Relaxed structures from a DFT study of a C vacancy near the interface of SiO2 on the polar faces of 4H-SiC

They can include metastable forms and reference structures, such as a clean host or a free molecule. Learned potentials proposed many of the starting structures, and made any amorphous part.

A periodic cell (C90H8O63Si120, charge -2), relaxed in HSE06:
281
Lattice="11.0972 0 0 -0.4268 11.089 0 -0.8096 0.6209 25.9901" pbc="T T T"
C 4.083 4.606 0.509
C 3.194 7.592 0.617
C 7.991 1.026 0.74
C 4.96 1.608 0.661
C 0.993 5.274 0.734
C 6.199 6.823 0.663
C 8.302 9.008 0.704
C 10.879 0.09 0.788
C 1.912 2.352 0.785
C 10.04 3.031 0.805
C 7.058 3.866 0.779
C 9.209 6.045 0.812
C 0.214 8.264 0.817
C 5.338 9.796 0.762
C 2.348 10.53 0.782
Si 2.773 5.826 1.186
Si 3.653 2.868 1.262
Si 5.763 5.107 1.299
Si 4.92 8.051 1.293
Si 7.059 10.307 1.284
Si 1.492 0.63 1.416
Si 6.623 2.155 1.369
Si 0.633 3.555 1.412
Si 8.757 4.301 1.408
Si 7.877 7.298 1.355
Si 1.933 8.784 1.375
Si 10.013 9.473 1.402
Si 4.07 11.006 1.391
Si 9.657 1.343 1.522
Si -0.202 6.561 1.454
C 2.762 5.814 3.118
C 4.946 8.006 3.116
C 6.617 2.139 3.244
C 3.644 2.863 3.18
C 5.744 5.09 3.187
C 7.897 7.304 3.227
C 1.95 8.763 3.246
C 7.062 10.303 3.185
C 1.503 0.633 3.286
C 9.627 1.37 3.349
C 0.638 3.584 3.281
C 8.75 4.342 3.272
C -0.21 6.548 3.297
C 10.036 9.499 3.277
C 4.079 10.995 3.253
Si 2.366 4.1 3.837
Si 4.462 6.333 3.822
Si 6.597 8.558 3.836
Si 6.198 0.416 3.883
Si 3.233 1.121 3.886
Si 0.242 1.865 3.941
Si 8.317 2.62 3.905
Si 5.33 3.376 3.854
Si 10.457 4.825 3.907
Si 7.442 5.589 3.857
Si 1.511 7.044 3.873
Si 9.592 7.784 3.9
Si 3.72 9.2 3.894
Si 0.678 9.979 3.91
Si 8.751 10.726 3.913
C 5.319 3.406 5.749
C 2.354 4.086 5.743
C 7.423 5.612 5.743
C 4.401 6.408 5.69
C 6.518 8.615 5.7
C 6.238 0.477 5.76
C 3.245 1.091 5.784
C 0.233 1.865 5.811
C 8.319 2.643 5.78
C 10.432 4.825 5.78
C 1.434 7.001 5.754
C 9.556 7.799 5.777
C 0.706 9.97 5.8
C 8.761 10.744 5.79
Si 4.43 8.507 6.201
Si 5.678 5.19 6.336
Si 7.781 7.375 6.339
Si 1.531 0.62 6.41
Si 9.595 1.387 6.386
Si 6.599 2.169 6.379
Si 3.637 2.852 6.387
Si 0.648 3.61 6.381
Si 8.713 4.374 6.369
Si 2.767 5.84 6.361
Si -0.248 6.562 6.373
Si 10.051 9.508 6.4
Si 7.016 10.273 6.375
Si 2.009 8.668 6.468
Si 4.167 10.929 6.47
C 5.698 5.149 8.231
C 7.824 7.36 8.226
C 4.817 8.132 8.249
C 1.479 0.671 8.305
C 9.571 1.401 8.262
C 6.573 2.157 8.269
C 3.606 2.901 8.293
C 0.635 3.634 8.263
C 8.712 4.376 8.252
C 2.74 5.86 8.278
C -0.242 6.589 8.256
C 9.997 9.542 8.291
C 6.996 10.3 8.285
C 1.855 8.795 8.363
C 4.036 11.076 8.37
Si 10.025 3.121 8.84
Si 6.966 3.895 8.822
Si 9.126 6.14 8.811
Si 6.095 6.899 8.831
Si 7.858 0.934 8.905
Si 1.904 2.407 8.919
Si 4.012 4.635 8.901
Si 1.038 5.362 8.9
Si 3.175 7.593 8.92
Si 0.169 8.308 8.922
Si 8.27 9.067 8.887
Si 5.282 9.798 8.926
Si 2.33 10.526 8.93
Si -0.67 11.272 8.903
Si 4.875 1.683 8.96
C 10.034 3.111 10.708
C 6.962 3.874 10.681
C 9.135 6.14 10.668
C 7.861 0.944 10.827
C 1.894 2.423 10.835
C 4.017 4.629 10.822
C 1.031 5.358 10.821
C 6.137 6.857 10.765
C 3.169 7.579 10.843
C 0.16 8.305 10.818
C 8.275 9.066 10.795
C 5.296 9.807 10.847
C 2.312 10.538 10.827
C -0.682 11.288 10.804
C 4.868 1.683 10.895
Si 8.711 4.375 11.079
Si 1.458 0.689 11.408
Si 9.571 1.441 11.442
Si 6.591 2.191 11.445
Si 0.587 3.637 11.446
Si 5.749 5.123 11.368
Si 2.744 5.861 11.449
Si -0.284 6.573 11.392
Si 7.851 7.32 11.365
Si 1.874 8.81 11.419
Si 9.989 9.556 11.395
Si 7.001 10.299 11.435
Si 3.586 2.925 11.498
Si 4.88 8.08 11.453
Si 4.009 11.02 11.479
C 8.722 4.354 12.807
C 1.457 0.694 13.274
C 5.798 5.101 13.261
C -0.306 6.542 13.299
C 7.879 7.286 13.274
C 1.857 8.81 13.303
C 9.995 9.576 13.271
C 7.005 10.298 13.333
C 9.565 1.469 13.433
C 6.607 2.197 13.385
C 0.545 3.641 13.412
C 2.764 5.871 13.364
C 4.9 8.072 13.41
C 4.003 10.999 13.414
C 3.563 2.94 13.469
Si 10.174 4.807 13.837
Si 7.619 5.454 13.776
Si 9.575 7.827 13.834
Si 8.339 2.899 13.866
Si 5.332 3.433 13.949
Si 4.536 6.315 13.912
Si 1.4 7.084 13.891
Si 0.598 10.059 13.883
Si 8.711 10.792 13.928
Si 6.155 0.447 13.959
Si 3.144 1.165 13.962
Si 0.205 1.889 13.989
Si 2.228 4.211 14.037
Si 6.644 8.542 13.951
Si 3.538 9.232 14.027
C 8.7 4.423 15.124
H 1.239 7.148 15.341
O 4.772 6.177 15.55
O 9.52 7.952 15.47
O 0.651 10.226 15.534
O 6.059 0.459 15.583
O 2.934 1.046 15.598
O 5.496 3.644 15.588
O 6.974 8.574 15.589
O 8.718 10.527 15.565
O 0.407 1.671 15.66
O 1.978 4.493 15.664
O 3.313 8.959 15.656
Si 8.47 9.013 16.112
Si 1.511 0.557 16.212
H 8.681 4.465 16.209
Si 5.17 4.929 16.506
Si 6.207 0.76 17.14
H 10.382 1.767 17.061
Si 2.39 5.149 17.088
O 2.429 6.764 17.097
Si 3.064 8.258 17.104
O 7.433 1.788 17.34
O 3.87 4.59 17.407
O 6.256 5.288 17.647
O 4.872 1.469 17.741
O 8.736 8.949 17.684
O 4.519 8.197 17.796
O 1.209 11.5 17.818
O 10.009 1.564 17.929
O 6.053 10.42 17.866
O 2.075 9.105 18.069
O 1.5 4.607 18.328
Si 8.602 2.163 18.384
O 8.703 3.785 18.52
Si 5.561 9.082 18.636
O 8.931 6.486 18.716
Si 8.374 7.996 18.927
Si 1.471 10.331 18.934
O 6.764 8.084 19.043
Si 4.536 2.225 19.134
Si 5.859 5.046 19.236
O 2.975 2.612 19.264
O 5.464 3.494 19.407
Si 8.678 5.079 19.492
Si 1.877 3.722 19.644
H 4.813 5.945 19.714
O 0.066 10.021 19.659
O 8.189 1.457 19.779
O 4.848 9.569 19.985
O 7.199 5.235 20.127
O 0.516 3.024 20.175
O 2.503 10.674 20.157
O 4.947 1.177 20.28
O 9.037 8.603 20.253
O 9.767 4.856 20.655
Si 4.052 10.779 20.673
Si 10.091 9.682 20.819
O 2.441 4.651 20.872
Si 8.681 1.161 21.284
Si -0.517 3.605 21.293
O 9.255 10.975 21.312
O 9.547 2.459 21.732
O 1.06 6.681 21.753
O -0.241 8.987 22.061
O 7.351 0.938 22.192
Si 1.669 5.238 22.181
O 4.526 10.692 22.215
O 0.423 4.21 22.48
Si 0.206 7.615 22.767
Si 5.639 11.524 23.075
O 9.989 6.766 23.221
O 2.548 5.481 23.507
O 5.245 1.563 23.849
O 1.172 7.905 24.027
O 8.868 4.43 24.118
O 4.109 3.673 24.223
O 9.788 2.008 24.34
O 5.087 5.965 24.28
O 3.957 8.157 24.262
O 6.697 8.238 24.263
O 2.398 10.091 24.342
O 6.199 10.634 24.276
O 2.654 1.547 24.385
O 8.735 10.366 24.35
O 0.026 11.226 24.36
Si 9.609 5.852 24.499
Si 3.696 5.151 24.621
Si 4.096 2.185 24.781
Si 5.348 7.483 24.808
Si 2.465 8.537 24.776
Si 7.34 9.654 24.847
Si 1.526 11.292 24.941
Si 9.661 11.607 24.925
Si 8.829 3.098 25.08
O -0.079 5.657 25.307
O 7.477 2.125 25.352
O 8.556 6.727 25.363
H 1.018 2.977 25.682
H 6.285 4.473 25.676
H -0.619 8.843 25.713
H 4.497 10.462 25.663

A periodic cell (C181H16O126Si240, charge +2), relaxed in HSE06:
563
Lattice="10.6704 11.089 0 -11.524 11.089 0 -0.8096 0.6209 25.9901" pbc="T T T"
C 4.057 4.632 0.512
C 3.631 15.721 0.513
C 3.166 7.623 0.638
C 2.74 18.712 0.636
C 0.967 5.299 0.73
C -4.944 6.862 0.713
C 6.153 6.862 0.718
C -2.825 9.03 0.712
C 8.272 9.031 0.711
C -3.562 12.135 0.741
C 7.537 12.136 0.742
C -6.59 12.721 0.657
C 4.507 12.721 0.666
C 0.541 16.389 0.731
C 1.886 2.38 0.771
C -1.085 3.051 0.802
C -1.914 6.068 0.815
C 0.183 8.29 0.827
C -5.793 9.816 0.79
C 5.306 9.817 0.797
C -8.78 10.56 0.77
C 2.317 10.562 0.777
C -0.674 11.202 0.78
C 10.424 11.202 0.777
C 1.458 13.471 0.773
C -1.512 14.14 0.803
C -4.493 14.978 0.789
C 6.604 14.978 0.79
C -2.34 17.156 0.813
C -0.245 19.378 0.814
Si 2.749 5.843 1.17
Si -7.897 13.982 1.238
Si 3.198 13.991 1.238
Si 2.323 16.942 1.175
Si -6.224 8.085 1.337
Si 4.875 8.083 1.318
Si 1.896 8.819 1.336
Si -4.066 10.326 1.276
Si 7.041 10.329 1.272
Si -5.791 16.213 1.296
Si 5.306 16.219 1.298
Si 1.469 19.907 1.35
Si 0.606 3.576 1.392
Si -2.36 4.319 1.396
Si -0.229 6.58 1.443
Si -3.247 7.321 1.353
Si -1.122 9.502 1.383
Si -7.064 11.042 1.368
Si 4.033 11.044 1.354
Si -10.064 11.748 1.388
Si 1.025 11.755 1.386
Si -4.93 13.262 1.357
Si 6.172 13.266 1.358
Si 0.176 14.671 1.393
Si -2.788 15.408 1.396
Si -0.653 17.674 1.442
Si -3.667 18.411 1.352
Si -1.54 20.589 1.382
Si -1.895 12.456 1.506
Si 9.209 12.453 1.505
C 2.749 5.84 3.129
C 2.323 16.93 3.13
C -3.222 7.319 3.238
C -6.221 8.071 3.222
C 4.88 8.068 3.238
C -4.064 10.312 3.197
C 7.035 10.313 3.198
C -7.062 11.035 3.247
C -4.931 13.24 3.244
C 6.166 13.239 3.246
C -7.904 13.985 3.168
C 3.193 13.985 3.17
C -5.799 16.2 3.2
C 5.299 16.199 3.201
C -3.65 18.409 3.239
C 1.478 19.893 3.238
C 0.619 3.607 3.271
C -2.363 4.357 3.27
C -0.221 6.571 3.299
C 1.902 8.803 3.261
C -1.098 9.521 3.268
C 4.034 11.036 3.269
C -10.056 11.756 3.268
C 1.039 11.758 3.27
C -1.924 12.477 3.342
C 9.175 12.476 3.341
C 0.191 14.698 3.272
C -2.791 15.447 3.269
C -0.649 17.66 3.296
C -1.525 20.61 3.265
Si 3.608 9.304 3.744
Si 2.339 4.116 3.823
Si 4.443 6.324 3.816
Si 1.493 7.055 3.846
Si -4.509 8.572 3.837
Si 6.606 8.576 3.828
Si -6.217 14.471 3.844
Si 4.882 14.48 3.845
Si 1.911 15.218 3.823
Si 4.019 17.431 3.825
Si 0.212 1.892 3.925
Si -0.654 4.839 3.893
Si -3.662 5.595 3.856
Si -1.521 7.803 3.889
Si -7.491 9.306 3.868
Si 0.606 10.036 3.876
Si -2.377 10.752 3.901
Si 8.733 10.751 3.902
Si -5.355 11.517 3.864
Si 5.758 11.521 3.857
Si -8.339 12.264 3.86
Si 2.746 12.279 3.852
Si -0.224 12.99 3.925
Si -3.229 13.723 3.893
Si 7.875 13.722 3.891
Si -1.081 15.935 3.895
Si -4.087 16.682 3.853
Si 1.07 18.161 3.854
Si -1.939 18.894 3.888
Si 0.194 21.113 3.883
C 2.343 4.125 5.735
C -3.656 5.595 5.746
C 4.437 6.352 5.721
C 1.51 7.073 5.743
C -4.508 8.566 5.735
C 6.575 8.58 5.729
C -6.216 14.473 5.744
C 4.884 14.468 5.745
C 1.915 15.209 5.734
C -4.086 16.687 5.745
C 4.024 17.432 5.728
C 1.064 18.161 5.748
C 0.2 1.896 5.797
C -0.652 4.848 5.771
C -1.512 7.807 5.771
C -7.491 9.304 5.761
C 0.637 10.036 5.771
C -2.37 10.755 5.78
C 8.722 10.754 5.781
C -5.354 11.507 5.755
C 5.741 11.49 5.75
C 2.749 12.248 5.756
C -8.34 12.262 5.761
C -0.227 12.986 5.798
C -3.229 13.722 5.772
C 7.869 13.717 5.771
C -1.083 15.939 5.772
C -1.946 18.899 5.77
C 0.193 21.117 5.776
Si 0.639 3.623 6.385
Si -2.373 4.363 6.376
Si 2.758 5.826 6.397
Si -0.234 6.572 6.378
Si -3.24 7.328 6.364
Si 4.958 7.991 6.406
Si -6.215 8.068 6.372
Si 1.797 8.762 6.433
Si -1.105 9.526 6.407
Si -4.086 10.277 6.399
Si 7.03 10.281 6.411
Si -7.061 11.024 6.393
Si 4.066 11.149 6.439
Si -10.041 11.755 6.407
Si 1.042 11.769 6.419
Si -1.95 12.486 6.39
Si 9.156 12.484 6.39
Si -4.939 13.225 6.381
Si 6.162 13.245 6.386
Si -7.913 13.976 6.391
Si 3.189 14.001 6.396
Si 0.21 14.721 6.385
Si -2.795 15.447 6.375
Si -5.784 16.188 6.367
Si 5.301 16.207 6.363
Si 2.335 16.936 6.386
Si -0.643 17.666 6.373
Si -3.65 18.405 6.368
Si 1.481 19.886 6.392
Si -1.509 20.621 6.403
C -2.366 4.357 8.247
C -0.21 6.582 8.244
C -3.236 7.334 8.235
C -2.795 15.449 8.247
C -5.801 16.204 8.24
C 5.298 16.202 8.241
C -0.64 17.673 8.244
C -3.665 18.426 8.234
C 0.645 3.628 8.258
C 2.758 5.84 8.28
C -6.211 8.065 8.264
C 4.872 8.078 8.255
C -9.19 8.797 8.278
C 1.923 8.803 8.274
C -1.084 9.537 8.281
C -4.083 10.282 8.286
C 7.015 10.282 8.288
C -7.062 11.022 8.286
C 4.03 11.008 8.282
C -10.044 11.759 8.292
C 1.051 11.762 8.294
C -1.949 12.482 8.256
C 9.15 12.48 8.257
C -4.945 13.217 8.258
C 6.153 13.214 8.258
C -7.911 13.975 8.284
C 3.185 13.974 8.284
C 0.217 14.719 8.257
C 2.331 16.931 8.278
C -1.513 20.625 8.282
Si -1.94 6.115 8.827
Si -4.531 14.944 8.838
Si 6.565 14.953 8.838
Si -2.358 17.203 8.827
Si -1.056 3.105 8.852
Si 1.05 5.34 8.918
Si -4.935 6.834 8.891
Si -7.908 7.568 8.919
Si 3.185 7.552 8.928
Si 0.18 8.296 8.908
Si -2.807 9.047 8.907
Si -5.79 9.784 8.925
Si 5.322 9.789 8.933
Si -8.764 10.522 8.918
Si 2.321 10.534 8.927
Si -11.758 11.267 8.912
Si -0.671 11.271 8.915
Si -3.652 12.008 8.92
Si 7.454 12.011 8.924
Si -6.642 12.739 8.944
Si -9.614 13.488 8.929
Si 1.479 13.498 8.932
Si -1.485 14.196 8.852
Si -7.491 15.69 8.925
Si 3.607 15.705 8.922
Si 0.626 16.438 8.914
Si -5.349 17.91 8.892
Si -0.226 19.391 8.904
Si -3.22 20.136 8.91
Si 4.46 12.761 8.951
C -1.044 3.093 10.707
C -1.934 6.121 10.669
C -1.472 14.183 10.706
C -4.542 14.938 10.682
C 6.556 14.936 10.682
C -2.363 17.211 10.668
C 1.052 5.342 10.817
C -4.931 6.831 10.781
C -7.904 7.568 10.819
C 3.193 7.569 10.816
C 0.198 8.296 10.785
C -2.801 9.046 10.794
C -5.788 9.784 10.823
C 5.308 9.785 10.82
C -8.769 10.524 10.801
C 2.328 10.525 10.799
C -11.765 11.275 10.797
C -0.669 11.276 10.796
C -3.646 12.013 10.823
C 7.452 12.012 10.824
C -9.616 13.499 10.828
C 1.48 13.5 10.828
C -7.487 15.698 10.821
C 3.611 15.698 10.821
C 0.624 16.432 10.817
C -5.362 17.923 10.777
C -0.233 19.384 10.788
C -3.229 20.135 10.794
C -6.645 12.74 10.866
C 4.452 12.737 10.864
Si -2.364 4.354 11.092
Si -2.793 15.444 11.092
Si -5.326 5.095 11.389
Si -0.259 6.558 11.399
Si -3.216 7.299 11.389
Si -9.2 8.8 11.42
Si 1.897 8.8 11.422
Si -1.087 9.546 11.396
Si -4.079 10.281 11.441
Si 7.023 10.282 11.443
Si -10.051 11.764 11.409
Si 1.042 11.769 11.41
Si -5.754 16.18 11.389
Si -0.685 17.652 11.398
Si -3.64 18.389 11.388
Si -1.508 20.632 11.397
Si -1.508 1.426 11.458
Si 0.603 3.619 11.461
Si 2.763 5.84 11.458
Si -6.197 8.061 11.466
Si 4.901 8.061 11.469
Si -7.076 10.998 11.483
Si 4.022 10.999 11.486
Si -1.94 12.518 11.458
Si -4.92 13.254 11.453
Si 6.182 13.255 11.454
Si -7.924 13.988 11.505
Si 3.171 13.994 11.505
Si 0.174 14.714 11.46
Si 2.337 16.935 11.456
C -2.359 4.338 12.812
C -2.786 15.427 12.812
C -5.28 5.081 13.263
C -0.286 6.532 13.292
C -3.197 7.268 13.277
C -9.22 8.796 13.289
C 1.877 8.796 13.287
C -1.08 9.557 13.258
C -4.078 10.28 13.324
C 7.018 10.28 13.324
C -10.049 11.767 13.261
C 1.049 11.767 13.259
C -5.707 16.172 13.261
C -0.714 17.62 13.293
C -3.625 18.357 13.276
C -1.508 20.647 13.26
C -1.515 1.452 13.426
C 0.562 3.626 13.405
C 2.784 5.86 13.354
C -6.178 8.055 13.401
C 4.918 8.056 13.398
C -7.078 10.98 13.4
C 4.019 10.98 13.398
C -1.942 12.541 13.426
C -4.904 13.268 13.378
C 6.193 13.267 13.377
C 0.136 14.715 13.405
C 2.357 16.948 13.354
C -7.943 14.012 13.459
C 3.155 14.011 13.457
Si -0.905 4.791 13.843
Si -3.46 5.436 13.789
Si -1.503 7.814 13.843
Si -1.332 15.882 13.843
Si -3.886 16.524 13.789
Si -1.929 18.903 13.843
Si -2.742 2.882 13.873
Si -6.542 6.299 13.92
Si 4.555 6.298 13.92
Si 1.419 7.071 13.893
Si -10.479 10.046 13.882
Si 0.616 10.047 13.882
Si -2.37 10.774 13.928
Si 8.729 10.774 13.928
Si -3.17 13.971 13.873
Si 0.993 18.161 13.894
Si 0.225 1.872 13.993
Si 2.244 4.196 14.042
Si -4.434 8.526 13.958
Si 6.664 8.526 13.958
Si -7.543 9.214 14.035
Si 3.554 9.214 14.034
Si -5.356 11.519 13.967
Si 5.742 11.52 13.967
Si -8.364 12.235 13.962
Si 2.732 12.237 13.961
Si -0.204 12.963 13.992
Si -6.176 14.505 13.959
Si 4.921 14.506 13.959
Si 1.816 15.288 14.042
C -2.379 4.407 15.128
C -2.806 15.496 15.129
H 1.258 7.146 15.339
H 0.832 18.23 15.34
O -6.302 6.16 15.544
O 4.796 6.164 15.543
O -1.557 7.943 15.469
O -10.43 10.215 15.523
O 0.669 10.215 15.521
O -1.989 19.031 15.469
O 0.426 1.657 15.648
O -4.103 8.56 15.584
O 6.991 8.56 15.583
O -7.775 8.935 15.647
O 3.323 8.936 15.645
O -2.36 10.509 15.553
O 8.733 10.51 15.554
O -5.463 11.538 15.579
O 5.632 11.537 15.579
O -8.575 12.116 15.588
O 2.523 12.115 15.586
O 0.001 12.746 15.646
O -6.01 14.724 15.584
O 5.086 14.72 15.584
O 1.983 4.49 15.652
O 1.557 15.576 15.652
Si -2.609 9.001 16.125
Si -3.038 20.09 16.125
H -2.397 4.447 16.213
Si -9.998 11.632 16.218
Si 1.1 11.632 16.218
H -2.823 15.537 16.213
Si -6.342 16.006 16.517
Si 4.755 16.003 16.517
H -0.702 1.771 17.097
Si 2.393 5.137 17.091
O 2.437 6.752 17.076
Si -8.027 8.246 17.112
Si 3.071 8.246 17.111
Si -5.308 11.839 17.146
Si 5.789 11.838 17.147
H -1.129 12.866 17.093
Si 1.967 16.225 17.092
O 2.012 17.838 17.079
O -4.077 12.864 17.322
O 7.02 12.863 17.323
O -7.652 15.66 17.391
O 3.446 15.656 17.392
O -4.833 5.276 17.649
O -5.26 16.37 17.649
O -2.344 8.943 17.689
O -6.641 12.55 17.743
O 4.455 12.548 17.743
O -2.775 20.032 17.689
O -6.571 8.191 17.794
O 4.526 8.19 17.792
O -9.878 11.492 17.816
O 1.219 11.493 17.815
O -5.033 10.405 17.855
O 6.062 10.403 17.855
O -1.512 12.636 17.948
O -1.086 1.544 17.951
O -9.027 9.097 18.056
O 2.072 9.098 18.054
O 1.502 4.593 18.324
O 1.076 15.678 18.324
Si -2.922 13.249 18.384
Si 8.174 13.246 18.386
O -2.388 3.779 18.507
O -2.814 14.871 18.504
Si -5.525 9.071 18.637
Si 5.572 9.07 18.637
O -2.154 6.479 18.706
O -2.58 17.569 18.708
Si -2.712 7.985 18.933
Si -9.624 10.319 18.934
Si 1.473 10.319 18.934
Si -3.139 19.075 18.934
O -4.322 8.073 19.037
O -4.75 19.16 19.037
Si -6.978 13.308 19.14
Si 4.119 13.307 19.14
Si -5.227 5.038 19.245
Si -5.653 16.129 19.246
O -8.538 13.699 19.27
O 2.558 13.694 19.271
O -6.049 14.577 19.407
O 5.047 14.575 19.409
Si -2.41 5.073 19.482
Si -2.835 16.162 19.482
Si 1.881 3.713 19.646
Si 1.454 14.799 19.646
H -6.278 5.937 19.715
O 0.066 10.021 19.655
H -6.703 17.027 19.716
O -0.362 21.11 19.655
O -3.355 12.554 19.78
O 7.741 12.551 19.782
O -6.232 9.563 19.988
O 4.863 9.559 19.988
O -3.884 5.229 20.129
O -4.31 16.319 20.128
O 0.527 3.011 20.187
O -8.588 10.657 20.153
O 2.509 10.656 20.154
O 0.099 14.097 20.186
O -2.051 8.592 20.261
O -6.572 12.257 20.287
O 4.527 12.255 20.287
O -2.481 19.684 20.261
O -1.32 4.851 20.646
O -1.745 15.938 20.646
Si -7.042 10.768 20.665
Si 4.055 10.767 20.663
Si -1.011 9.69 20.81
Si -1.436 20.778 20.813
O 2.433 4.659 20.873
O 2.007 15.743 20.873
Si -0.518 3.599 21.288
O -1.854 10.976 21.311
O 9.244 10.976 21.314
Si -2.851 12.254 21.277
Si 8.247 12.253 21.279
Si -0.944 14.686 21.288
O -1.555 2.459 21.738
O -1.981 13.546 21.74
O 1.061 6.702 21.767
O 0.635 17.786 21.767
O -0.241 9.017 22.072
O -0.668 20.102 22.071
Si 1.653 5.245 22.17
O -6.581 10.683 22.219
O 4.515 10.68 22.218
O -4.172 12.026 22.21
O 6.925 12.024 22.213
Si 1.227 16.33 22.171
O 0.41 4.221 22.486
O -0.016 15.306 22.486
Si 0.195 7.638 22.757
Si -0.228 18.724 22.76
Si -5.473 11.527 23.059
Si 5.624 11.523 23.059
O -1.12 6.793 23.224
O -1.547 17.88 23.223
O 2.532 5.496 23.512
O 2.108 16.573 23.511
O -6.296 12.653 23.848
O 4.797 12.645 23.852
O -2.271 4.467 24.134
O 1.142 7.926 24.052
O -2.697 15.555 24.132
O 0.718 19.009 24.052
O -7.399 14.788 24.246
O -1.34 2.035 24.341
O -6.021 5.993 24.331
O -7.164 8.184 24.288
O -4.419 8.244 24.308
O 3.935 8.19 24.293
O 6.16 10.647 24.3
O -4.931 10.652 24.297
O -1.762 13.125 24.343
O 3.708 14.788 24.257
O -6.45 17.084 24.333
O -4.845 19.332 24.31
O -8.714 10.118 24.353
O 2.387 10.123 24.362
O -2.384 10.376 24.364
O -11.098 11.25 24.354
O -0.001 11.247 24.361
O -8.898 12.675 24.386
O 2.198 12.679 24.394
O -2.813 21.468 24.361
Si -1.503 5.879 24.488
Si -1.929 16.967 24.487
Si -7.847 16.26 24.608
Si 3.253 16.263 24.611
Si -5.781 7.516 24.833
Si 5.317 7.515 24.832
Si -8.66 8.563 24.773
Si 2.436 8.564 24.768
Si -3.785 9.675 24.843
Si 7.315 9.676 24.842
Si -7.441 13.289 24.758
Si 3.658 13.29 24.76
Si -9.597 11.324 24.916
Si 1.498 11.328 24.916
Si -1.469 11.632 24.903
Si 9.633 11.631 24.902
Si -2.301 3.124 25.066
Si -2.728 14.214 25.066
O -0.098 5.661 25.314
O -0.526 16.748 25.314
O -2.528 6.774 25.378
O -4.075 13.233 25.359
O 7.02 13.233 25.361
O -2.961 17.858 25.375
H 0.994 3.008 25.667
H -0.635 8.867 25.722
H -6.632 10.448 25.688
H 4.468 10.451 25.693
H 0.565 14.102 25.669
H -5.274 15.585 25.684
H 5.823 15.585 25.686
H -1.072 19.953 25.71
